Relaxed structures: Pbcn W2C(010) on I4/mcm Mo5Si3(101)

2 cells of W2C(010) on 1 of Mo5Si3(101), with [10-1] along [1-1-1]; the film is strained by +4.0% and +2.4% in the plane and −3.1% along its normal. The learned potential PET-MAD placed the film on the substrate, for up to three pairs of terminations. DFT then relaxed up to 6 Å on each side of the interface, with the rest of the substrate held and the rest of the film rigid, and the same atoms of each slab alone.

The interface (16 C, 30 Mo, 18 Si and 32 W atoms), relaxed in r2SCAN+rVV10:
96
Lattice="7.2378 0 0 0.8266 7.1904 0 0 0 38.4" pbc="T T F"
Mo 3.924 6.407 7.485
Si 0.824 2.881 7.691
Si 4.524 3.94 7.715
Mo 0.645 0.376 7.847
Mo 6.766 5.128 7.938
Si 5.258 0.384 8.075
Mo 3.126 1.823 8.227
Mo 2.204 4.797 8.651
Mo 6.033 2.496 9.252
Si 3.06 7.007 9.806
Mo 5.086 5.521 9.928
Mo 7.744 6.927 10.01
Si 3.746 3.345 10.082
Mo 1.382 2.195 10.234
Si 7.331 4.357 10.419
Mo 4.254 0.913 10.839
Mo 2.345 4.998 11.468
Si 6.513 1.524 11.87
Mo 5.246 3.683 12.12
Mo 6.924 6.182 12.235
Mo 1.537 0.379 12.347
Si 2.905 2.59 12.256
Si 4.367 6.053 12.594
Mo 0.552 3.382 12.989
Mo 4.408 1.04 13.658
Si 1.419 5.56 14.053
Mo 3.421 4.074 14.29
Si 2.058 1.845 14.4
Mo 6.096 5.436 14.443
Mo 6.948 0.767 14.502
Si 5.688 2.918 14.807
Mo 3.438 6.606 15.095
Mo 0.749 3.556 15.834
Si 4.859 0.054 16.261
Mo 3.561 2.24 16.413
Si 1.268 1.056 16.567
Mo 5.246 4.692 16.658
Mo 0.744 6.055 16.675
Si 2.769 4.568 17.024
Mo 6.271 1.889 17.33
Mo 3.542 6.746 18.068
Si 6.976 4.015 18.396
Mo 1.821 2.578 18.562
Si 4.261 1.413 18.686
Si 0.479 0.398 18.826
Mo 6.156 6.436 18.84
Mo 4.45 3.807 19.088
Mo 1.67 5.189 19.445
C 2.875 3.643 20.441
C 7.475 6.825 20.44
W 6.636 1.971 20.515
W 2.671 1.358 20.721
W 3.801 5.88 20.813
W 6.59 4.741 20.866
W 5.034 0.226 21.972
C 1.045 1.685 21.952
W 4.45 3.121 21.995
W 1.577 3.732 22.058
W 1.487 6.789 22.065
C 5.161 5.259 22.229
C 4.713 1.659 23.487
W 6.861 1.952 23.515
W 2.567 1.394 23.581
C 1.533 5.252 23.565
W 3.641 5.432 23.648
W 6.66 5.051 23.666
W 4.88 0.153 24.998
W 4.57 3.168 25.017
C 6.73 3.447 25.006
W 1.656 3.696 25.007
W 1.387 6.814 25.004
C 3.557 7.042 24.999
W 2.615 1.333 26.548
W 6.825 1.981 26.547
C 3.115 3.454 26.523
W 6.647 4.928 26.548
W 3.619 5.576 26.547
C 7.147 7.049 26.523
W 4.81 0.203 27.939
W 4.627 3.109 27.942
W 1.604 3.798 27.939
W 1.421 6.704 27.942
C 1.1 1.657 27.972
C 5.132 5.252 27.972
W 2.52 1.482 29.541
C 4.72 1.655 29.496
W 6.918 1.838 29.538
W 6.552 5.077 29.541
C 1.514 5.25 29.496
W 3.712 5.433 29.538
W 4.714 3.324 30.677
W 1.516 3.587 30.679
W 1.509 6.919 30.677
W 5.548 7.182 30.679
C 6.733 3.457 30.982
C 3.527 7.053 30.982

The slab of I4/mcm Mo5Si3(101) alone (30 Mo and 18 Si atoms), relaxed in r2SCAN+rVV10:
48
Lattice="7.2378 0 0 0.8266 7.1904 0 0 0 25.6" pbc="T T F"
Mo 3.924 6.407 6.958
Si 0.824 2.881 7.164
Si 4.524 3.94 7.188
Mo 0.645 0.376 7.32
Mo 6.766 5.128 7.412
Si 5.258 0.384 7.548
Mo 3.126 1.823 7.7
Mo 2.204 4.797 8.124
Mo 6.033 2.496 8.725
Si 3.06 7.007 9.279
Mo 5.086 5.521 9.401
Mo 7.744 6.927 9.483
Si 3.746 3.345 9.556
Mo 1.382 2.195 9.707
Si 7.331 4.357 9.892
Mo 4.254 0.913 10.312
Mo 2.345 4.998 10.941
Si 6.513 1.524 11.344
Mo 5.246 3.683 11.593
Si 2.905 2.59 11.729
Mo 6.924 6.182 11.709
Mo 1.537 0.379 11.82
Si 4.367 6.053 12.067
Mo 0.552 3.382 12.462
Mo 4.408 1.04 13.132
Si 1.419 5.56 13.526
Mo 3.444 4.067 13.762
Si 2.061 1.858 13.892
Mo 6.098 5.431 13.904
Mo 6.94 0.775 13.987
Si 5.685 2.911 14.287
Mo 3.446 6.63 14.606
Mo 0.72 3.569 15.314
Si 4.885 0.054 15.7
Mo 3.603 2.219 15.922
Si 1.214 1.073 16.056
Mo 5.305 4.694 16.162
Mo 0.76 6.056 16.174
Si 2.781 4.581 16.377
Mo 6.206 1.96 16.852
Mo 3.579 6.825 17.491
Mo 1.871 2.562 17.922
Si 7.04 4.074 18.033
Mo 6.189 6.471 18.139
Mo 4.371 4.067 18.346
Si 0.42 0.441 18.42
Si 4.171 1.544 18.485
Mo 1.983 5.2 18.68

The strained slab of Pbcn W2C(010) alone (16 C and 32 W atoms), relaxed in r2SCAN+rVV10:
48
Lattice="7.2378 0 0 0.8266 7.1904 0 0 0 24" pbc="T T F"
C 3.038 3.4 6.763
C 7.07 6.995 6.763
W 2.701 1.402 7.086
W 6.58 1.802 7.086
W 6.734 4.997 7.086
W 3.374 5.398 7.086
W 4.679 0.155 8.218
C 1.022 1.602 8.212
W 4.602 3.049 8.219
W 1.473 3.751 8.218
C 5.054 5.197 8.212
W 1.397 6.644 8.219
W 2.433 1.335 9.796
C 4.641 1.602 9.766
W 6.849 1.868 9.796
W 6.465 4.93 9.796
C 1.435 5.197 9.766
W 3.644 5.464 9.796
W 4.78 0.087 11.231
W 4.502 3.115 11.232
C 6.657 3.4 11.229
W 1.575 3.683 11.231
W 1.296 6.711 11.232
C 3.451 6.995 11.229
C 3.037 3.399 12.744
C 7.07 6.995 12.744
W 2.537 1.278 12.769
W 6.747 1.926 12.768
W 6.57 4.873 12.769
W 3.542 5.521 12.768
W 4.732 0.148 14.16
C 1.022 1.602 14.193
W 4.549 3.054 14.162
W 1.527 3.743 14.16
C 5.054 5.197 14.193
W 1.343 6.649 14.162
C 4.642 1.6 15.717
C 1.437 5.195 15.717
W 2.442 1.427 15.762
W 6.84 1.783 15.759
W 6.474 5.022 15.762
W 3.635 5.378 15.759
W 4.636 3.269 16.897
W 1.438 3.532 16.9
W 1.431 6.864 16.897
W 5.471 7.127 16.9
C 6.655 3.402 17.203
C 3.45 6.998 17.203

The interface (16 C, 30 Mo, 18 Si and 32 W atoms), relaxed in r2SCAN+rVV10:
96
Lattice="7.2378 0 0 0.8266 7.1904 0 0 0 38.4" pbc="T T F"
Si 0.787 2.928 7.361
Si 4.502 4.052 7.493
Mo 0.52 0.455 7.597
Mo 6.793 5.144 7.662
Si 5.087 0.335 7.884
Mo 3.052 1.905 7.891
Mo 2.185 4.788 8.406
Mo 6.024 2.475 8.934
Si 3.071 6.999 9.339
Mo 5.095 5.503 9.638
Mo 7.739 6.963 9.72
Si 3.754 3.337 9.76
Mo 1.381 2.209 9.905
Si 7.333 4.35 10.089
Mo 4.235 0.894 10.48
Mo 2.342 4.992 11.142
Si 6.492 1.523 11.569
Mo 5.24 3.68 11.797
Si 2.902 2.582 11.927
Mo 6.922 6.175 11.917
Mo 1.53 0.371 12.009
Si 4.367 6.053 12.268
Mo 0.552 3.382 12.663
Mo 4.408 1.04 13.333
Si 1.419 5.56 13.727
Mo 3.423 4.043 13.975
Si 2.067 1.843 14.088
Mo 6.099 5.438 14.088
Mo 6.96 0.762 14.196
Si 5.707 2.925 14.428
Mo 3.428 6.621 14.757
Mo 0.754 3.56 15.546
Si 4.863 0.029 15.884
Mo 3.565 2.222 16.111
Si 1.238 1.106 16.271
Mo 5.266 4.679 16.305
Mo 0.779 6.085 16.338
Si 2.759 4.527 16.768
Mo 6.147 1.917 16.913
Mo 3.614 6.778 17.622
Si 7.097 4.108 18.053
Mo 1.716 2.494 18.378
Mo 6.213 6.456 18.446
Si 0.494 0.334 18.532
Si 4.022 1.539 18.529
Mo 4.504 4.13 18.784
Mo 2.041 5.267 19.25
Mo 6.178 1.914 19.639
W 3.266 0.103 20.593
C 5.212 3.445 20.726
W 7.331 3.954 20.723
C 2.062 6.883 20.68
W 3.105 2.921 20.785
W 7.194 6.679 20.851
W 1.052 1.276 22.083
C 1.559 3.356 22.141
C 5.552 7.025 22.137
W 5.25 1.877 22.232
W 5.139 4.945 22.155
W 2.199 5.428 22.153
W 3.282 0.105 23.634
C 6.817 1.606 23.606
W 7.348 3.684 23.641
C 3.638 5.194 23.644
W 3.05 3.095 23.689
W 7.106 6.704 23.675
W 1.058 1.304 25.08
W 5.329 1.884 25.116
W 5.112 4.902 25.084
W 2.116 5.482 25.102
C 3.195 1.588 25.163
C 7.24 5.184 25.156
W 3.327 0.06 26.609
W 3.066 3.139 26.61
C 5.212 3.396 26.585
W 7.359 3.655 26.609
W 7.098 6.734 26.61
C 2.007 6.991 26.585
W 1.078 1.288 28.087
W 5.316 1.908 28.082
C 1.594 3.395 28.076
W 5.11 4.883 28.087
W 2.111 5.503 28.082
C 5.627 6.99 28.076
W 3.316 0.057 29.569
C 6.814 1.6 29.595
W 3.074 3.144 29.573
W 7.348 3.652 29.569
C 3.608 5.195 29.595
W 7.106 6.74 29.573
W 1.265 1.155 30.826
W 5.128 2.043 30.82
W 5.297 4.751 30.826
W 1.922 5.639 30.82
C 3.196 1.598 31.114
C 7.228 5.193 31.114

The slab of I4/mcm Mo5Si3(101) alone (30 Mo and 18 Si atoms), relaxed in r2SCAN+rVV10:
48
Lattice="7.2378 0 0 0.8266 7.1904 0 0 0 25.6" pbc="T T F"
Si 0.787 2.928 6.758
Si 4.502 4.052 6.889
Mo 0.52 0.455 6.993
Mo 6.793 5.144 7.059
Si 5.087 0.335 7.281
Mo 3.052 1.905 7.287
Mo 2.185 4.788 7.803
Mo 6.024 2.475 8.331
Si 3.071 6.999 8.736
Mo 5.095 5.503 9.034
Mo 7.739 6.963 9.116
Si 3.754 3.337 9.156
Mo 1.381 2.209 9.302
Si 7.333 4.35 9.485
Mo 4.235 0.894 9.876
Mo 2.342 4.992 10.538
Si 6.492 1.523 10.965
Mo 5.24 3.68 11.194
Si 2.902 2.582 11.323
Mo 6.922 6.175 11.314
Mo 1.53 0.371 11.406
Si 4.367 6.053 11.665
Mo 0.552 3.382 12.059
Mo 4.408 1.04 12.729
Si 1.419 5.56 13.124
Mo 3.423 4.043 13.371
Si 2.067 1.843 13.485
Mo 6.099 5.438 13.485
Mo 6.961 0.758 13.593
Si 5.693 2.922 13.836
Mo 3.435 6.614 14.193
Mo 0.71 3.538 14.928
Si 4.854 0.036 15.293
Mo 3.582 2.218 15.507
Si 1.234 1.084 15.677
Mo 5.263 4.676 15.714
Mo 0.715 6.098 15.787
Si 2.732 4.592 15.991
Mo 6.135 1.96 16.396
Mo 3.613 6.808 17.077
Mo 1.698 2.618 17.598
Si 6.966 4.215 17.642
Mo 6.144 6.585 17.764
Mo 4.398 3.993 17.948
Si 0.524 0.31 18.067
Si 3.933 1.515 18.248
Mo 1.983 5.056 18.353
Mo 6.279 2.102 18.829

The strained slab of Pbcn W2C(010) alone (16 C and 32 W atoms), relaxed in r2SCAN+rVV10:
48
Lattice="7.2378 0 0 0.8266 7.1904 0 0 0 24" pbc="T T F"
C 5.236 3.414 6.75
C 2.03 7.009 6.75
W 3.145 0.314 6.969
W 3.294 2.918 6.97
W 7.177 3.909 6.97
W 7.326 6.513 6.969
C 1.617 3.413 8.214
C 5.649 7.009 8.214
W 1.106 1.352 8.273
W 5.333 1.88 8.273
W 5.138 4.947 8.273
W 2.127 5.475 8.273
W 3.373 0.088 9.783
C 6.838 1.616 9.756
W 3.066 3.144 9.784
W 7.405 3.683 9.783
C 3.633 5.212 9.756
W 7.098 6.74 9.784
W 1.105 1.333 11.219
W 5.333 1.898 11.219
W 5.137 4.929 11.219
W 2.128 5.493 11.219
C 3.219 1.616 11.266
C 7.251 5.212 11.266
W 3.35 0.077 12.73
W 3.089 3.156 12.731
C 5.236 3.413 12.706
W 7.382 3.672 12.73
W 7.121 6.751 12.731
C 2.03 7.009 12.706
W 1.101 1.305 14.209
W 5.34 1.925 14.203
C 1.618 3.412 14.197
W 5.134 4.9 14.209
W 2.134 5.52 14.203
C 5.65 7.007 14.197
W 3.34 0.074 15.69
C 6.837 1.617 15.716
W 3.097 3.162 15.694
W 7.372 3.669 15.69
C 3.632 5.212 15.716
W 7.13 6.757 15.694
W 1.289 1.173 16.947
W 5.151 2.061 16.941
W 5.321 4.768 16.947
W 1.945 5.656 16.941
C 3.219 1.615 17.235
C 7.251 5.21 17.235

The interface (16 C, 30 Mo, 18 Si and 32 W atoms), relaxed in r2SCAN+rVV10:
96
Lattice="7.2378 0 0 0.8266 7.1904 0 0 0 38.4" pbc="T T F"
Si 0.787 2.928 7.379
Si 4.502 4.052 7.51
Mo 0.52 0.455 7.615
Mo 6.793 5.144 7.68
Si 5.087 0.335 7.902
Mo 3.052 1.905 7.908
Mo 2.185 4.788 8.424
Mo 6.024 2.475 8.952
Si 3.071 6.999 9.357
Mo 5.095 5.503 9.655
Mo 7.739 6.963 9.737
Si 3.754 3.337 9.777
Mo 1.381 2.209 9.923
Si 7.333 4.35 10.107
Mo 4.235 0.894 10.498
Mo 2.342 4.992 11.159
Si 6.492 1.523 11.586
Mo 5.24 3.68 11.815
Si 2.902 2.582 11.944
Mo 6.922 6.175 11.935
Mo 1.53 0.371 12.027
Si 4.367 6.053 12.286
Mo 0.552 3.382 12.681
Mo 4.408 1.04 13.351
Si 1.419 5.56 13.745
Mo 3.423 4.043 13.992
Si 2.067 1.843 14.106
Mo 6.099 5.438 14.106
Mo 6.963 0.763 14.205
Si 5.707 2.93 14.446
Mo 3.432 6.619 14.784
Mo 0.752 3.56 15.575
Si 4.863 0.03 15.897
Mo 3.571 2.216 16.137
Si 1.228 1.111 16.277
Mo 5.267 4.691 16.334
Mo 0.772 6.086 16.348
Si 2.762 4.535 16.773
Mo 6.117 1.935 16.917
Mo 3.594 6.783 17.656
Si 7.087 4.144 18.102
Mo 1.7 2.525 18.376
Mo 6.203 6.507 18.427
Si 0.479 0.332 18.495
Si 3.965 1.534 18.636
Mo 4.491 4.089 18.772
Mo 2.041 5.282 19.267
Mo 6.214 1.904 19.606
C 2.172 6.834 20.744
W 4.26 7.075 20.702
W 3.138 3.083 20.83
C 5.324 3.408 20.763
W 7.59 3.704 20.803
W 7.28 6.718 20.888
W 1.105 1.312 22.066
C 3.259 1.454 22.129
W 5.17 4.893 22.158
C 7.312 5.161 22.247
W 2.257 5.345 22.216
W 5.39 1.834 22.273
W 3.388 0.053 23.687
C 6.931 1.549 23.68
W 3.196 3.005 23.711
W 7.396 3.652 23.719
C 3.714 5.117 23.726
W 7.214 6.645 23.729
W 1.194 1.235 25.119
C 1.686 3.334 25.146
W 5.387 1.855 25.16
W 5.224 4.84 25.15
W 2.181 5.429 25.162
C 5.709 6.944 25.154
W 3.444 0.012 26.688
W 3.146 3.094 26.689
C 5.31 3.349 26.663
W 7.476 3.607 26.688
W 7.178 6.69 26.689
C 2.105 6.944 26.663
W 1.107 1.295 28.082
C 3.294 1.552 28.113
W 5.479 1.809 28.079
W 5.139 4.89 28.082
C 7.326 5.147 28.113
W 2.273 5.404 28.079
C 6.912 1.554 29.637
C 3.706 5.149 29.637
W 3.312 0.121 29.678
W 3.283 2.983 29.682
W 7.344 3.716 29.678
W 7.315 6.578 29.682
W 1.331 1.357 30.817
W 5.259 1.745 30.82
W 5.363 4.952 30.817
W 2.054 5.34 30.82
C 1.694 3.347 31.123
C 5.726 6.943 31.123
